Relaxed structures from a DFT study of B on Ge's site at the 90° Shockley partial in Ge (Fd-3m)

They can include metastable forms and reference structures, such as a clean host or a free molecule. Learned potentials proposed many of the starting structures, and made any amorphous part.

The defect in the dipole's cell (BGe575, charge +1), relaxed in r2SCAN:
576
Lattice="19.6782 -19.7375 0.0104 21.9969 19.7375 -0.0297 0 0 16.0607" pbc="T T T"
Ge 20.5 -16.857 0.013
Ge 22.785 -16.02 0.013
Ge 15.726 -13.576 0.009
Ge 22.692 -13.558 0.008
Ge 18.045 -12.745 0.011
Ge 24.974 -12.693 0.006
Ge 11.008 -10.302 0.015
Ge 18.016 -10.273 0.008
Ge 24.95 -10.248 0.002
Ge 20.339 -9.454 0.006
Ge 20.374 -6.986 0.008
Ge 27.276 -6.989 -0.007
Ge 15.731 -6.161 0.002
Ge 22.699 -6.165 0.003
Ge 29.581 -6.185 0.003
Ge 8.615 -6.147 0.008
Ge 8.53 -3.669 -0.002
Ge 15.837 -3.69 0.004
Ge 22.813 -3.7 0.007
Ge 29.69 -3.742 -0.003
Ge 3.826 -2.88 0.02
Ge 18.209 -2.879 0.002
Ge 25.146 -2.881 -0.005
Ge 18.526 -0.424 0.011
Ge 1.124 0.41 0.028
Ge 20.861 0.415 -0.011
Ge 35.514 2.788 -0.012
Ge 7.675 2.92 -0.004
Ge 21.158 2.87 0.001
Ge 14.361 3.022 0.017
Ge 30.623 3.579 0.037
Ge 23.504 3.698 -0.002
Ge 37.814 3.691 -0.011
Ge 16.663 3.77 0.004
Ge 30.651 6.081 0.014
Ge 16.721 6.21 0.006
Ge 23.615 6.162 -0.001
Ge 32.998 6.929 -0.013
Ge 19.029 7.007 -0.001
Ge 25.957 6.97 0
Ge 25.987 9.441 -0.003
Ge 19.048 9.458 0
Ge 14.446 10.307 0.001
Ge 21.353 10.279 -0.006
Ge 28.32 10.255 0.008
Ge 21.313 12.74 -0.011
Ge 28.293 12.736 -0.005
Ge 14.397 12.752 0.002
Ge 16.707 13.513 -0.012
Ge 23.62 13.56 -0.012
Ge 23.515 16.024 -0.015
Ge 3.49 -0.414 0.08
Ge 7.952 0.45 0.072
Ge 13.929 0.643 0.276
Ge 32.482 -0.734 0.624
Ge 11.607 0.651 1.305
Ge 34.784 -0.655 1.708
Ge 11.045 3.005 1.842
Ge 12.199 -6.087 1.943
Ge 12.236 -3.58 1.877
Ge 24.348 0.401 1.934
Ge 8.718 7.07 1.939
Ge 17.036 -16.862 2.016
Ge 19.333 -16.022 2.021
Ge 19.228 -13.56 2.016
Ge 26.124 -13.524 1.998
Ge 14.5 -12.803 2.015
Ge 21.533 -12.735 2.013
Ge 14.499 -10.304 2.008
Ge 21.501 -10.273 2.01
Ge 28.379 -10.244 1.982
Ge 16.837 -9.467 2.017
Ge 30.693 -9.486 2
Ge 9.84 -9.442 2.024
Ge 23.806 -9.439 2.01
Ge 30.687 -7.067 1.999
Ge 16.875 -6.985 2.022
Ge 23.839 -6.984 2.01
Ge 9.845 -6.931 2.012
Ge 19.219 -6.171 2.016
Ge 26.151 -6.169 1.999
Ge 5.031 -3.691 2.034
Ge 19.332 -3.7 2.023
Ge 26.275 -3.714 1.992
Ge 35.219 -3.042 2.002
Ge 21.682 -2.877 2.01
Ge 28.6 -2.922 2.012
Ge 7.355 -2.829 2.043
Ge 14.681 -2.817 1.989
Ge 28.817 -0.459 1.951
Ge 21.975 -0.419 1.991
Ge 17.494 0.424 2.041
Ge 39.355 0.409 1.978
Ge 4.263 2.887 2.014
Ge 17.721 2.884 2.016
Ge 24.664 2.857 1.994
Ge 34.172 3.513 1.988
Ge 27.058 3.639 1.986
Ge 20.044 3.702 2.011
Ge 6.511 3.769 1.98
Ge 13.275 3.902 1.997
Ge 34.158 6.039 1.987
Ge 27.133 6.122 1.996
Ge 20.15 6.164 2.008
Ge 13.3 6.31 2.01
Ge 29.494 6.916 2.037
Ge 22.47 6.99 2.005
Ge 15.605 7.058 2.007
Ge 29.51 9.421 2.015
Ge 15.599 9.494 2.008
Ge 22.503 9.456 2.005
Ge 17.903 10.282 2.007
Ge 24.825 10.275 2.002
Ge 17.859 12.727 2.001
Ge 24.796 12.745 2
Ge 20.148 13.554 1.997
Ge 27.118 13.575 2.002
Ge 20.017 16.008 1.972
Ge 22.309 16.84 1.983
Ge 22.006 19.307 1.996
Ge 32.98 -6.275 2.09
Ge 32.939 -3.854 2.076
Ge 15.18 -0.384 2.088
Ge 4.668 0.432 2.086
Ge 31.721 2.723 2.095
Ge 7.082 -0.357 2.196
Ge 31.126 0.3 2.376
Ge 11.742 -0.357 3.607
Ge 35.748 0.338 3.811
Ge 11.13 -2.766 3.911
Ge 38.163 -0.444 3.931
Ge 27.676 0.372 3.931
Ge 9.89 3.854 3.864
Ge 9.873 6.279 3.923
Ge 20.506 -16.854 4.028
Ge 22.789 -16.015 4.031
Ge 15.721 -13.59 4.017
Ge 22.686 -13.559 4.022
Ge 18.042 -12.755 4.021
Ge 24.976 -12.73 4.016
Ge 11.007 -10.313 4.025
Ge 18.019 -10.285 4.019
Ge 24.938 -10.282 4.014
Ge 20.341 -9.462 4.017
Ge 27.233 -9.465 3.997
Ge 13.333 -9.435 4.007
Ge 20.378 -6.995 4.018
Ge 27.239 -7.036 4.008
Ge 13.351 -6.929 3.986
Ge 29.551 -6.308 4.007
Ge 22.699 -6.167 4.015
Ge 8.684 -6.06 4.031
Ge 15.713 -6.134 4.026
Ge 29.579 -3.902 4.022
Ge 36.322 -3.778 4.041
Ge 22.822 -3.707 4.009
Ge 15.793 -3.65 4.037
Ge 8.669 -3.537 4.024
Ge 3.793 -2.891 4.028
Ge 18.188 -2.864 4.033
Ge 25.15 -2.889 3.997
Ge 3.471 -0.424 4.034
Ge 25.362 -0.429 3.981
Ge 1.143 0.418 4.007
Ge 20.879 0.413 4.035
Ge 28.17 2.803 4.031
Ge 35.48 2.81 3.974
Ge 14.295 2.912 3.982
Ge 21.17 2.871 4.016
Ge 7.622 3.017 4.014
Ge 16.605 3.72 4.015
Ge 23.52 3.693 4.003
Ge 37.802 3.676 3.985
Ge 16.696 6.179 4.015
Ge 23.627 6.164 4.008
Ge 32.999 6.912 4.006
Ge 19.01 6.983 4.012
Ge 25.972 6.974 4.002
Ge 12.162 7.075 4.015
Ge 19.036 9.437 4.01
Ge 12.151 9.495 4.02
Ge 26.005 9.456 4.005
Ge 14.466 10.251 4.04
Ge 21.341 10.268 4.011
Ge 28.344 10.288 4.014
Ge 21.304 12.731 4.006
Ge 28.339 12.787 4.006
Ge 16.719 13.516 4.025
Ge 23.609 13.55 4.004
Ge 23.488 16.011 3.993
Ge 18.891 16.839 3.995
Ge 31.814 -3.017 4.145
Ge 18.506 -0.407 4.09
Ge 14.036 0.448 4.066
Ge 30.617 3.547 4.132
Ge 30.648 6.059 4.072
Ge 14.442 12.672 4.071
Ge 8.047 0.628 4.3
Ge 31.247 -0.669 4.698
Ge 10.359 0.638 5.342
Ge 28.929 -0.649 5.743
Ge 34.893 -0.46 5.944
Ge 39.344 0.403 5.936
Ge 10.924 2.981 5.872
Ge 17.009 -16.869 6.03
Ge 19.315 -16.035 6.035
Ge 19.217 -13.57 6.033
Ge 26.121 -13.51 6.039
Ge 14.548 -12.75 6.025
Ge 21.523 -12.746 6.031
Ge 14.524 -10.269 6.013
Ge 21.49 -10.284 6.029
Ge 28.385 -10.256 6.002
Ge 9.839 -9.453 6.035
Ge 16.857 -9.451 6.024
Ge 23.794 -9.459 6.021
Ge 30.687 -9.459 6.038
Ge 16.891 -6.979 6.023
Ge 23.82 -7.007 6.025
Ge 30.679 -7.037 6.045
Ge 9.845 -6.945 6.033
Ge 19.233 -6.169 6.024
Ge 26.127 -6.205 6.017
Ge 12.192 -6.095 6.009
Ge 26.195 -3.767 6.021
Ge 5.007 -3.712 6.028
Ge 19.356 -3.704 6.026
Ge 12.222 -3.59 5.985
Ge 28.498 -3.026 6.008
Ge 21.709 -2.878 6.023
Ge 35.168 -2.929 6.028
Ge 7.314 -2.825 6.02
Ge 21.997 -0.421 6.035
Ge 24.332 0.414 6.014
Ge 4.267 2.898 6.028
Ge 17.704 2.884 6.029
Ge 24.644 2.87 6.022
Ge 13.234 3.745 5.999
Ge 20.039 3.696 6.019
Ge 27.017 3.676 6.019
Ge 34.309 3.652 6.021
Ge 6.521 3.79 6.043
Ge 27.117 6.148 6.02
Ge 34.227 6.13 6.012
Ge 13.267 6.192 6.009
Ge 20.145 6.161 6.021
Ge 29.474 6.944 6.05
Ge 8.733 7.048 5.958
Ge 15.575 6.994 6.03
Ge 22.47 6.981 6.016
Ge 15.592 9.435 6.047
Ge 22.5 9.448 6.017
Ge 29.502 9.438 6.028
Ge 17.897 10.244 6.021
Ge 24.823 10.262 6.014
Ge 17.867 12.689 6.018
Ge 24.789 12.733 6.01
Ge 20.148 13.551 6.014
Ge 27.109 13.558 6.011
Ge 20.047 16.013 6.009
Ge 22.334 16.846 6.008
Ge 22.031 19.316 5.98
Ge 32.981 -6.265 6.088
Ge 32.947 -3.844 6.14
Ge 14.634 -2.815 6.068
Ge 6.801 -0.385 6.13
Ge 4.497 0.428 6.068
Ge 17.322 0.434 6.097
Ge 31.987 2.782 6.133
Ge 14.897 -0.345 6.204
Ge 32.613 0.37 6.426
Ge 10.229 -0.39 7.622
Ge 10.853 -2.804 7.917
Ge 27.966 0.333 7.853
Ge 36.037 0.371 7.92
Ge 9.892 3.842 7.913
Ge 20.498 -16.857 8.045
Ge 22.783 -16.022 8.044
Ge 15.729 -13.571 8.041
Ge 22.691 -13.559 8.039
Ge 18.048 -12.742 8.042
Ge 24.973 -12.694 8.037
Ge 11.008 -10.305 8.045
Ge 18.019 -10.271 8.039
Ge 24.948 -10.248 8.034
Ge 13.343 -9.46 8.023
Ge 20.341 -9.452 8.037
Ge 27.251 -9.431 8.01
Ge 13.377 -6.97 8
Ge 20.377 -6.985 8.038
Ge 27.275 -6.989 8.027
Ge 15.731 -6.161 8.031
Ge 22.703 -6.164 8.034
Ge 8.614 -6.148 8.038
Ge 36.309 -3.798 8.017
Ge 8.527 -3.67 8.028
Ge 15.838 -3.69 8.033
Ge 22.827 -3.699 8.041
Ge 18.211 -2.879 8.03
Ge 25.166 -2.882 8.038
Ge 18.527 -0.422 8.04
Ge 25.538 -0.435 7.96
Ge 38.339 -0.44 7.982
Ge 20.862 0.415 8.02
Ge 28.216 2.802 7.988
Ge 35.517 2.809 8.033
Ge 7.673 2.918 8.026
Ge 21.158 2.87 8.031
Ge 14.36 3.023 8.048
Ge 23.505 3.697 8.028
Ge 37.82 3.698 8.024
Ge 16.661 3.774 8.038
Ge 30.655 6.07 8.046
Ge 16.719 6.215 8.045
Ge 23.615 6.162 8.029
Ge 9.865 6.265 7.968
Ge 32.999 6.924 8.019
Ge 12.165 7.041 8.011
Ge 19.029 7.006 8.031
Ge 25.957 6.968 8.029
Ge 25.986 9.44 8.027
Ge 12.158 9.464 8.02
Ge 19.047 9.457 8.036
Ge 21.351 10.28 8.026
Ge 28.32 10.253 8.036
Ge 21.312 12.742 8.025
Ge 28.292 12.734 8.024
Ge 16.72 13.503 8.016
Ge 23.62 13.56 8.021
Ge 23.508 16.024 8.024
Ge 18.885 16.827 8.017
Ge 29.584 -6.191 8.052
Ge 29.621 -3.744 8.061
Ge 3.82 -2.882 8.055
Ge 3.488 -0.415 8.113
Ge 1.122 0.409 8.061
Ge 7.95 0.448 8.103
Ge 30.63 3.562 8.076
Ge 14.459 10.263 8.056
Ge 14.426 12.696 8.093
Ge 31.933 -3.002 8.217
Ge 13.928 0.644 8.306
Ge 32.49 -0.655 8.709
Ge 11.606 0.65 9.336
Ge 34.799 -0.649 9.75
Ge 12.236 -3.581 9.906
Ge 11.044 3.004 9.874
Ge 19.228 -13.56 10.047
Ge 26.125 -13.523 10.029
Ge 14.5 -12.802 10.047
Ge 21.533 -12.735 10.045
Ge 14.499 -10.303 10.039
Ge 21.502 -10.272 10.042
Ge 28.381 -10.242 10.014
Ge 16.837 -9.467 10.048
Ge 30.695 -9.482 10.036
Ge 23.807 -9.439 10.043
Ge 30.691 -7.063 10.05
Ge 23.84 -6.983 10.042
Ge 9.846 -6.931 10.041
Ge 19.219 -6.171 10.046
Ge 26.152 -6.167 10.036
Ge 12.199 -6.087 9.973
Ge 21.683 -2.877 10.039
Ge 14.681 -2.817 10.018
Ge 28.829 -0.458 9.994
Ge 21.977 -0.419 10.021
Ge 24.352 0.401 9.968
Ge 39.356 0.41 10.02
Ge 4.264 2.887 10.044
Ge 17.721 2.884 10.047
Ge 24.665 2.857 10.024
Ge 34.17 3.514 10.035
Ge 27.059 3.638 10.019
Ge 20.044 3.702 10.041
Ge 6.511 3.769 10.011
Ge 13.275 3.902 10.029
Ge 34.158 6.039 10.023
Ge 27.133 6.122 10.026
Ge 20.15 6.163 10.039
Ge 13.3 6.31 10.045
Ge 22.47 6.99 10.035
Ge 8.719 7.071 9.97
Ge 29.51 9.421 10.042
Ge 22.503 9.456 10.036
Ge 17.903 10.283 10.042
Ge 24.825 10.275 10.032
Ge 17.857 12.729 10.044
Ge 24.796 12.745 10.031
Ge 20.147 13.554 10.034
Ge 27.118 13.575 10.032
Ge 20.015 16.008 10.042
Ge 22.307 16.84 10.031
Ge 22.006 19.308 10.033
Ge 17.036 -16.86 10.052
Ge 19.334 -16.021 10.054
Ge 9.84 -9.442 10.054
Ge 16.875 -6.985 10.051
Ge 32.983 -6.266 10.144
Ge 5.031 -3.691 10.065
Ge 19.333 -3.7 10.051
Ge 26.279 -3.713 10.053
Ge 35.21 -3.041 10.051
Ge 28.605 -2.92 10.105
Ge 7.355 -2.829 10.073
Ge 15.18 -0.384 10.117
Ge 4.668 0.432 10.117
Ge 17.494 0.424 10.07
Ge 29.494 6.916 10.065
Ge 15.605 7.058 10.054
Ge 15.599 9.494 10.076
Ge 7.082 -0.357 10.227
Ge 31.716 2.725 10.154
Ge 32.934 -3.844 10.277
Ge 31.126 0.303 10.478
Ge 11.743 -0.357 11.638
Ge 11.132 -2.767 11.94
Ge 35.734 0.32 11.873
Ge 9.891 3.859 11.895
Ge 15.719 -13.592 12.049
Ge 24.978 -12.728 12.047
Ge 24.942 -10.28 12.047
Ge 20.339 -9.463 12.048
Ge 27.237 -9.461 12.03
Ge 13.333 -9.434 12.038
Ge 20.376 -6.996 12.048
Ge 27.242 -7.034 12.042
Ge 13.351 -6.928 12.016
Ge 22.697 -6.168 12.046
Ge 22.811 -3.707 12.043
Ge 25.134 -2.887 12.039
Ge 25.365 -0.428 12.016
Ge 38.153 -0.444 11.968
Ge 1.146 0.419 12.04
Ge 27.683 0.369 11.972
Ge 35.477 2.799 12.018
Ge 14.296 2.911 12.013
Ge 21.17 2.871 12.045
Ge 7.624 3.02 12.045
Ge 16.607 3.716 12.049
Ge 23.519 3.694 12.032
Ge 37.798 3.672 12.019
Ge 23.627 6.164 12.037
Ge 9.875 6.285 11.956
Ge 32.998 6.918 12.039
Ge 19.011 6.984 12.044
Ge 25.972 6.975 12.031
Ge 12.164 7.082 12.048
Ge 19.036 9.439 12.045
Ge 26.006 9.457 12.034
Ge 21.342 10.268 12.043
Ge 28.344 10.289 12.042
Ge 21.303 12.729 12.041
Ge 28.34 12.788 12.035
Ge 23.609 13.55 12.036
Ge 23.495 16.011 12.031
Ge 20.508 -16.852 12.06
Ge 22.791 -16.013 12.061
Ge 22.688 -13.558 12.053
Ge 18.04 -12.757 12.051
Ge 11.006 -10.309 12.056
Ge 18.017 -10.286 12.05
Ge 29.551 -6.3 12.057
Ge 8.685 -6.06 12.06
Ge 15.713 -6.133 12.056
Ge 29.65 -3.898 12.096
Ge 36.257 -3.767 12.129
Ge 15.792 -3.65 12.066
Ge 8.671 -3.537 12.053
Ge 3.798 -2.89 12.062
Ge 18.186 -2.864 12.06
Ge 3.473 -0.423 12.067
Ge 18.505 -0.408 12.118
Ge 14.036 0.447 12.096
Ge 20.878 0.413 12.063
Ge 28.169 2.804 12.066
Ge 30.645 6.074 12.106
Ge 16.698 6.173 12.053
Ge 12.156 9.503 12.057
Ge 14.455 10.3 12.094
Ge 16.702 13.53 12.054
Ge 18.844 16.836 12.052
Ge 30.609 3.569 12.173
Ge 14.41 12.735 12.167
Ge 8.049 0.63 12.33
Ge 31.93 -3.121 12.464
Ge 31.272 -0.732 12.779
Ge 10.36 0.639 13.372
Ge 28.934 -0.669 13.779
Ge 10.925 2.982 13.902
Ge 14.524 -10.267 14.043
Ge 28.409 -10.227 14.032
Ge 26.121 -6.209 14.047
Ge 12.193 -6.094 14.039
Ge 12.223 -3.59 14.015
Ge 28.49 -3.043 14.044
Ge 7.319 -2.824 14.05
Ge 34.839 -0.531 13.975
Ge 24.327 0.417 14.043
Ge 39.342 0.402 13.967
Ge 13.235 3.746 14.029
Ge 20.04 3.695 14.049
Ge 27.014 3.68 14.05
Ge 34.227 6.135 14.042
Ge 13.268 6.193 14.039
Ge 22.472 6.98 14.046
Ge 8.744 7.069 13.989
Ge 22.502 9.447 14.047
Ge 24.825 10.262 14.044
Ge 17.855 12.699 14.047
Ge 24.791 12.732 14.04
Ge 20.141 13.551 14.044
Ge 27.111 13.558 14.041
Ge 20.042 16.013 14.038
Ge 22.33 16.847 14.038
Ge 22.029 19.317 14.01
Ge 17.011 -16.87 14.06
Ge 19.315 -16.034 14.065
Ge 19.216 -13.571 14.063
Ge 26.131 -13.498 14.069
Ge 14.548 -12.747 14.056
Ge 21.523 -12.747 14.061
Ge 21.488 -10.285 14.059
Ge 16.856 -9.451 14.055
Ge 23.792 -9.461 14.052
Ge 9.839 -9.449 14.066
Ge 30.713 -9.409 14.068
Ge 16.89 -6.979 14.053
Ge 23.816 -7.01 14.055
Ge 30.744 -6.976 14.075
Ge 9.845 -6.942 14.064
Ge 19.231 -6.169 14.054
Ge 32.976 -5.952 14.126
Ge 26.187 -3.772 14.052
Ge 5.014 -3.711 14.059
Ge 19.348 -3.704 14.056
Ge 34.89 -3.042 14.068
Ge 21.696 -2.877 14.053
Ge 14.635 -2.816 14.098
Ge 21.993 -0.421 14.064
Ge 4.502 0.432 14.098
Ge 17.323 0.43 14.127
Ge 4.273 2.904 14.058
Ge 17.707 2.878 14.059
Ge 24.642 2.873 14.052
Ge 34.305 3.659 14.052
Ge 6.527 3.799 14.073
Ge 20.147 6.161 14.051
Ge 27.115 6.151 14.051
Ge 15.574 7 14.06
Ge 29.469 6.956 14.081
Ge 15.588 9.444 14.076
Ge 29.5 9.445 14.059
Ge 17.894 10.253 14.051
B 32.959 -3.84 14.169
Ge 6.804 -0.384 14.16
Ge 14.897 -0.347 14.235
Ge 31.981 2.799 14.162
Ge 32.602 0.397 14.464
Ge 10.23 -0.389 15.651
Ge 10.855 -2.804 15.948
Ge 27.959 0.332 15.872
Ge 36.017 0.342 15.923
Ge 9.893 3.845 15.942
Ge 27.253 -9.429 16.037
Ge 13.377 -6.969 16.031
Ge 36.253 -3.793 15.993
Ge 32.058 -3.103 15.965
Ge 25.532 -0.434 15.987
Ge 38.326 -0.442 16.005
Ge 28.214 2.803 16.015
Ge 9.867 6.269 15.996
Ge 12.167 7.047 16.039
Ge 12.161 9.47 16.043
Ge 18.844 16.825 16.02
Ge 13.343 -9.459 16.053
